Relaxed surfaces of Mo3GaSi5 (C2)

Miller indices refer to the conventional cell with roughly a = 4.7 Å, b = 8.1 Å, c = 6.6 Å, beta = 90.0°. A slab's termination, or an adsorbate's site, needn't be the most stable one. Unless it was free, the lattice is the bulk crystal's, which may come from another functional.

A (001) slab (2 Ga, 6 Mo and 10 Si atoms), relaxed in RPBE with the first 9 atoms held:
18
Lattice="4.7042 0 0 2.3453 4.0778 0 0 0 25.584" pbc="T T F"
Si 4.789 1.344 5.997
Si 2.302 2.667 6.019
Mo 4.711 4.041 6.203
Si 3.576 0.702 8.22
Mo 1.176 2.015 8.252
Si 3.526 3.303 8.252
Ga 2.393 1.314 10.455
Si 4.724 2.663 10.455
Mo 2.378 4.027 10.455
Si 4.694 1.298 12.633
Si 2.435 2.655 12.657
Mo 4.738 3.989 12.693
Mo 1.21 1.962 14.763
Si 3.553 0.671 14.864
Si 3.57 3.265 14.864
Mo 2.384 3.991 16.886
Si 4.796 2.615 17.018
Ga 2.385 1.264 17.232

A (001) slab with H added as an adsorbate (6 Ga, 1 H, 18 Mo and 30 Si atoms), relaxed in RPBE with the first 27 atoms held:
55
Lattice="7.0495 4.0778 0 -0.0135 8.1556 0 0 0 25.584" pbc="T T F"
Si 0.085 1.344 5.997
Si 2.302 2.667 6.019
Si 2.43 5.422 5.997
Si 4.648 6.745 6.019
Si 4.775 9.5 5.997
Si 6.993 10.823 6.019
Mo 0.006 4.041 6.203
Mo 4.711 4.041 6.203
Mo 2.352 8.119 6.203
Si 1.217 4.78 8.22
Si 5.921 4.78 8.22
Si 3.562 8.858 8.22
Mo 1.176 2.015 8.252
Si 3.526 3.303 8.252
Mo 3.521 6.092 8.252
Si 1.167 7.381 8.252
Si 5.871 7.381 8.252
Mo 5.866 10.17 8.252
Si 0.02 2.663 10.455
Mo 2.378 4.027 10.455
Ga 0.034 5.392 10.455
Ga 4.738 5.392 10.455
Si 2.365 6.74 10.455
Mo 0.019 8.105 10.455
Mo 4.723 8.105 10.455
Ga 2.38 9.47 10.455
Si 4.71 10.818 10.455
Si 2.331 5.376 12.632
Si 7.035 5.376 12.631
Si 4.682 9.457 12.636
Si 2.433 2.651 12.66
Mo 0.034 3.988 12.693
Mo 4.733 3.991 12.691
Si 0.082 6.734 12.656
Si 4.783 6.733 12.655
Mo 2.383 8.064 12.69
Mo 1.201 1.947 14.764
Mo 3.555 6.04 14.751
Mo 5.909 10.136 14.765
Si 3.567 3.268 14.865
Si 5.911 4.735 14.866
Si 1.192 4.755 14.864
Si 5.912 7.337 14.86
Si 1.198 7.356 14.871
Si 3.539 8.828 14.865
Mo 2.382 3.994 16.891
Mo 4.727 8.061 16.889
Si 0.091 2.644 17.011
Si 2.449 6.679 17.013
Mo 0.03 8.066 16.974
Si 4.767 10.749 17.014
Ga 4.74 5.335 17.232
Ga 0.022 5.352 17.257
Ga 2.359 9.42 17.256
H 0.082 8.088 18.731

A (001) slab with H added as an adsorbate (6 Ga, 1 H, 18 Mo and 30 Si atoms), relaxed in RPBE with the first 27 atoms held:
55
Lattice="7.0495 4.0778 0 -0.0135 8.1556 0 0 0 25.584" pbc="T T F"
Ga 0.026 5.339 5.849
Ga 4.73 5.339 5.849
Ga 2.371 9.417 5.849
Si 0.089 2.614 6.06
Si 2.434 6.692 6.06
Si 4.779 10.77 6.06
Mo 2.382 3.989 6.192
Mo 0.024 8.066 6.192
Mo 4.728 8.066 6.192
Si 3.568 3.262 8.215
Si 1.195 4.747 8.219
Si 5.899 4.747 8.219
Si 1.209 7.34 8.215
Si 5.913 7.34 8.215
Si 3.54 8.825 8.219
Mo 1.208 1.96 8.314
Mo 3.553 6.038 8.314
Mo 5.898 10.116 8.314
Si 2.426 2.643 10.421
Mo 0.031 3.986 10.387
Mo 4.736 3.986 10.387
Si 0.067 6.721 10.421
Si 4.772 6.721 10.421
Mo 2.377 8.064 10.387
Si 0.002 1.306 10.455
Si 2.348 5.384 10.455
Si 4.693 9.462 10.455
Si 0.008 2.663 12.636
Mo 2.381 4.024 12.622
Ga 0.043 5.382 12.627
Ga 4.743 5.384 12.631
Si 2.348 6.743 12.631
Mo 0.018 8.1 12.615
Mo 4.729 8.103 12.617
Ga 2.389 9.461 12.624
Si 4.695 10.821 12.634
Mo 1.183 1.997 14.825
Si 3.525 3.298 14.833
Mo 3.513 6.11 14.824
Si 1.176 7.397 14.833
Si 5.871 7.381 14.834
Mo 5.867 10.17 14.816
Si 1.218 4.785 14.862
Si 5.923 4.778 14.865
Si 3.552 8.845 14.869
Mo 0.011 4.041 16.883
Mo 4.706 4.046 16.883
Mo 2.355 8.121 16.957
Si 0.082 1.362 17.088
Si 2.298 2.676 17.063
Si 2.432 5.412 17.08
Si 4.65 6.734 17.066
Si 4.774 9.502 17.075
Si 6.998 10.827 17.053
H 2.375 8.139 18.704

A (001) slab with H added as an adsorbate (6 Ga, 1 H, 18 Mo and 30 Si atoms), relaxed in RPBE with the first 27 atoms held:
55
Lattice="7.0495 4.0778 0 -0.0135 8.1556 0 0 0 25.584" pbc="T T F"
Ga 0.026 5.339 5.849
Ga 4.73 5.339 5.849
Ga 2.371 9.417 5.849
Si 0.089 2.614 6.06
Si 2.434 6.692 6.06
Si 4.779 10.77 6.06
Mo 2.382 3.989 6.192
Mo 0.024 8.066 6.192
Mo 4.728 8.066 6.192
Si 3.568 3.262 8.215
Si 1.195 4.747 8.219
Si 5.899 4.747 8.219
Si 1.209 7.34 8.215
Si 5.913 7.34 8.215
Si 3.54 8.825 8.219
Mo 1.208 1.96 8.314
Mo 3.553 6.038 8.314
Mo 5.898 10.116 8.314
Si 2.426 2.643 10.421
Mo 0.031 3.986 10.387
Mo 4.736 3.986 10.387
Si 0.067 6.721 10.421
Si 4.772 6.721 10.421
Mo 2.377 8.064 10.387
Si 0.002 1.306 10.455
Si 2.348 5.384 10.455
Si 4.693 9.462 10.455
Si 0.004 2.67 12.631
Mo 2.381 4.026 12.62
Ga 0.037 5.384 12.636
Ga 4.745 5.382 12.627
Si 2.35 6.742 12.624
Mo 0.017 8.099 12.627
Mo 4.726 8.101 12.622
Ga 2.385 9.462 12.618
Si 4.706 10.823 12.638
Mo 1.178 2.02 14.81
Si 3.523 3.302 14.825
Mo 3.51 6.091 14.816
Si 1.183 7.393 14.817
Si 5.873 7.377 14.837
Si 3.559 8.853 14.833
Si 1.209 4.771 14.87
Si 5.924 4.779 14.865
Mo 5.87 10.162 14.863
Mo 4.708 4.037 16.881
Mo 2.378 8.148 16.875
Mo 7.039 8.127 16.901
Si 2.298 2.705 17.043
Si 4.629 6.717 17.05
Si 0.003 6.88 17.032
Si 0.073 1.391 17.087
Si 2.405 5.438 17.088
Si 4.696 9.545 17.093
H 5.941 9.021 18.164

A (001) slab with OH added as an adsorbate (6 Ga, 1 H, 18 Mo, 1 O and 30 Si atoms), relaxed in RPBE with the first 27 atoms held:
56
Lattice="7.0495 4.0778 0 -0.0135 8.1556 0 0 0 25.584" pbc="T T F"
Ga 0.026 5.339 5.849
Ga 4.73 5.339 5.849
Ga 2.371 9.417 5.849
Si 0.089 2.614 6.06
Si 2.434 6.692 6.06
Si 4.779 10.77 6.06
Mo 2.382 3.989 6.192
Mo 0.024 8.066 6.192
Mo 4.728 8.066 6.192
Si 3.568 3.262 8.215
Si 1.195 4.747 8.219
Si 5.899 4.747 8.219
Si 1.209 7.34 8.215
Si 5.913 7.34 8.215
Si 3.54 8.825 8.219
Mo 1.208 1.96 8.314
Mo 3.553 6.038 8.314
Mo 5.898 10.116 8.314
Si 2.426 2.643 10.421
Mo 0.031 3.986 10.387
Mo 4.736 3.986 10.387
Si 0.067 6.721 10.421
Si 4.772 6.721 10.421
Mo 2.377 8.064 10.387
Si 0.002 1.306 10.455
Si 2.348 5.384 10.455
Si 4.693 9.462 10.455
Si 0.024 2.665 12.643
Mo 2.373 4.021 12.628
Ga 0.04 5.384 12.62
Ga 4.741 5.387 12.616
Si 2.348 6.749 12.632
Mo 0.023 8.103 12.624
Mo 4.724 8.104 12.619
Ga 2.378 9.463 12.648
Si 4.692 10.82 12.614
Si 3.541 3.313 14.803
Si 1.221 4.785 14.846
Si 5.912 4.771 14.819
Mo 3.526 6.108 14.815
Si 1.171 7.387 14.844
Si 5.871 7.386 14.818
Mo 5.85 10.17 14.797
Mo 1.168 1.997 14.904
Si 3.557 8.843 14.879
Mo -0.004 4.079 16.863
Mo 4.731 4.074 16.854
Mo 2.348 8.106 16.923
Si 2.389 2.857 17.012
Si 4.639 6.811 17.047
Si 6.979 10.79 17.002
Si 2.385 5.474 17.06
Si 6.909 5.553 17.144
Si 4.725 9.532 17.069
O 0.838 0.997 18.572
H 0.381 0.253 19.015

A (001) slab with OH added as an adsorbate (6 Ga, 1 H, 18 Mo, 1 O and 30 Si atoms), relaxed in RPBE with the first 27 atoms held:
56
Lattice="7.0495 4.0778 0 -0.0135 8.1556 0 0 0 25.584" pbc="T T F"
Si 0.085 1.344 5.997
Si 2.302 2.667 6.019
Si 2.43 5.422 5.997
Si 4.648 6.745 6.019
Si 4.775 9.5 5.997
Si 6.993 10.823 6.019
Mo 0.006 4.041 6.203
Mo 4.711 4.041 6.203
Mo 2.352 8.119 6.203
Si 1.217 4.78 8.22
Si 5.921 4.78 8.22
Si 3.562 8.858 8.22
Mo 1.176 2.015 8.252
Si 3.526 3.303 8.252
Mo 3.521 6.092 8.252
Si 1.167 7.381 8.252
Si 5.871 7.381 8.252
Mo 5.866 10.17 8.252
Si 0.02 2.663 10.455
Mo 2.378 4.027 10.455
Ga 0.034 5.392 10.455
Ga 4.738 5.392 10.455
Si 2.365 6.74 10.455
Mo 0.019 8.105 10.455
Mo 4.723 8.105 10.455
Ga 2.38 9.47 10.455
Si 4.71 10.818 10.455
Si -0.001 1.306 12.631
Si 2.327 5.373 12.636
Si 4.682 9.455 12.629
Si 2.447 2.658 12.66
Mo 0.032 3.993 12.692
Mo 4.741 3.984 12.691
Si 0.077 6.73 12.653
Si 4.775 6.725 12.656
Mo 2.38 8.064 12.694
Mo 1.218 1.983 14.762
Si 5.905 4.741 14.846
Mo 3.549 6.015 14.766
Si 5.916 7.344 14.85
Mo 5.901 10.117 14.757
Si 3.551 3.294 14.903
Si 1.219 4.714 14.9
Si 1.21 7.329 14.855
Si 3.546 8.837 14.851
Mo 0.03 8.075 16.877
Mo 4.734 8.064 16.875
Si 0.07 2.591 16.998
Si 2.449 6.736 17.008
Si 4.823 10.74 17.029
Mo 2.392 3.997 17.115
Ga -0.005 5.362 17.216
Ga 4.796 5.391 17.193
Ga 2.365 9.364 17.202
O 2.507 3.957 19.079
H 1.983 4.589 19.597

A (001) slab with OH added as an adsorbate (6 Ga, 1 H, 18 Mo, 1 O and 30 Si atoms), relaxed in RPBE with the first 27 atoms held:
56
Lattice="7.0495 4.0778 0 -0.0135 8.1556 0 0 0 25.584" pbc="T T F"
Si 0.085 1.344 5.997
Si 2.302 2.667 6.019
Si 2.43 5.422 5.997
Si 4.648 6.745 6.019
Si 4.775 9.5 5.997
Si 6.993 10.823 6.019
Mo 0.006 4.041 6.203
Mo 4.711 4.041 6.203
Mo 2.352 8.119 6.203
Si 1.217 4.78 8.22
Si 5.921 4.78 8.22
Si 3.562 8.858 8.22
Mo 1.176 2.015 8.252
Si 3.526 3.303 8.252
Mo 3.521 6.092 8.252
Si 1.167 7.381 8.252
Si 5.871 7.381 8.252
Mo 5.866 10.17 8.252
Si 0.02 2.663 10.455
Mo 2.378 4.027 10.455
Ga 0.034 5.392 10.455
Ga 4.738 5.392 10.455
Si 2.365 6.74 10.455
Mo 0.019 8.105 10.455
Mo 4.723 8.105 10.455
Ga 2.38 9.47 10.455
Si 4.71 10.818 10.455
Si 2.33 5.381 12.616
Si 7.039 5.373 12.634
Si 4.692 9.452 12.645
Si 2.434 2.652 12.653
Mo 0.026 3.993 12.696
Mo 4.742 3.983 12.698
Si 0.063 6.731 12.675
Si 4.783 6.735 12.651
Mo 2.377 8.064 12.689
Mo 3.545 6.043 14.738
Mo 1.212 1.953 14.761
Si 3.571 3.264 14.845
Si 1.221 4.742 14.832
Mo 5.896 10.133 14.835
Si 5.897 4.757 14.872
Si 5.924 7.336 14.857
Si 1.208 7.357 14.875
Si 3.534 8.829 14.854
Mo 2.411 3.963 16.877
Mo 4.708 8.036 16.861
Mo 0.005 8.07 16.905
Si 0.063 2.544 17.018
Si 2.408 6.671 17.003
Ga 0.061 5.161 17.133
Si 4.611 10.655 17.108
Ga 4.657 5.368 17.182
Ga 2.326 9.362 17.24
O 5.662 11.051 18.553
H 5.236 3.566 19.114

A (001) slab (6 Ga, 18 Mo and 30 Si atoms), relaxed in RPBE with the first 27 atoms held:
54
Lattice="7.0495 4.0778 0 -0.0135 8.1556 0 0 0 25.584" pbc="T T F"
Si 0.085 1.344 5.997
Si 2.302 2.667 6.019
Si 2.43 5.422 5.997
Si 4.648 6.745 6.019
Si 4.775 9.5 5.997
Si 6.993 10.823 6.019
Mo 0.006 4.041 6.203
Mo 4.711 4.041 6.203
Mo 2.352 8.119 6.203
Si 1.217 4.78 8.22
Si 5.921 4.78 8.22
Si 3.562 8.858 8.22
Mo 1.176 2.015 8.252
Si 3.526 3.303 8.252
Mo 3.521 6.092 8.252
Si 1.167 7.381 8.252
Si 5.871 7.381 8.252
Mo 5.866 10.17 8.252
Si 0.02 2.663 10.455
Mo 2.378 4.027 10.455
Ga 0.034 5.392 10.455
Ga 4.738 5.392 10.455
Si 2.365 6.74 10.455
Mo 0.019 8.105 10.455
Mo 4.723 8.105 10.455
Ga 2.38 9.47 10.455
Si 4.71 10.818 10.455
Si 2.332 5.375 12.633
Si 7.038 5.375 12.633
Si 4.678 9.453 12.633
Si 2.435 2.656 12.658
Mo 0.032 3.989 12.693
Mo 4.736 3.989 12.694
Si 0.075 6.734 12.657
Si 4.779 6.733 12.657
Mo 2.378 8.067 12.693
Mo 1.208 1.964 14.764
Mo 3.551 6.038 14.763
Mo 5.898 10.118 14.762
Si 3.568 3.265 14.866
Si 1.191 4.75 14.865
Si 5.895 4.75 14.864
Si 1.21 7.341 14.865
Si 5.913 7.343 14.864
Si 3.536 8.829 14.865
Mo 2.379 3.991 16.886
Mo 0.021 8.069 16.885
Mo 4.725 8.068 16.885
Si 0.091 2.611 17.017
Si 2.437 6.691 17.017
Si 4.783 10.765 17.017
Ga 0.023 5.343 17.231
Ga 4.724 5.341 17.232
Ga 2.367 9.424 17.234
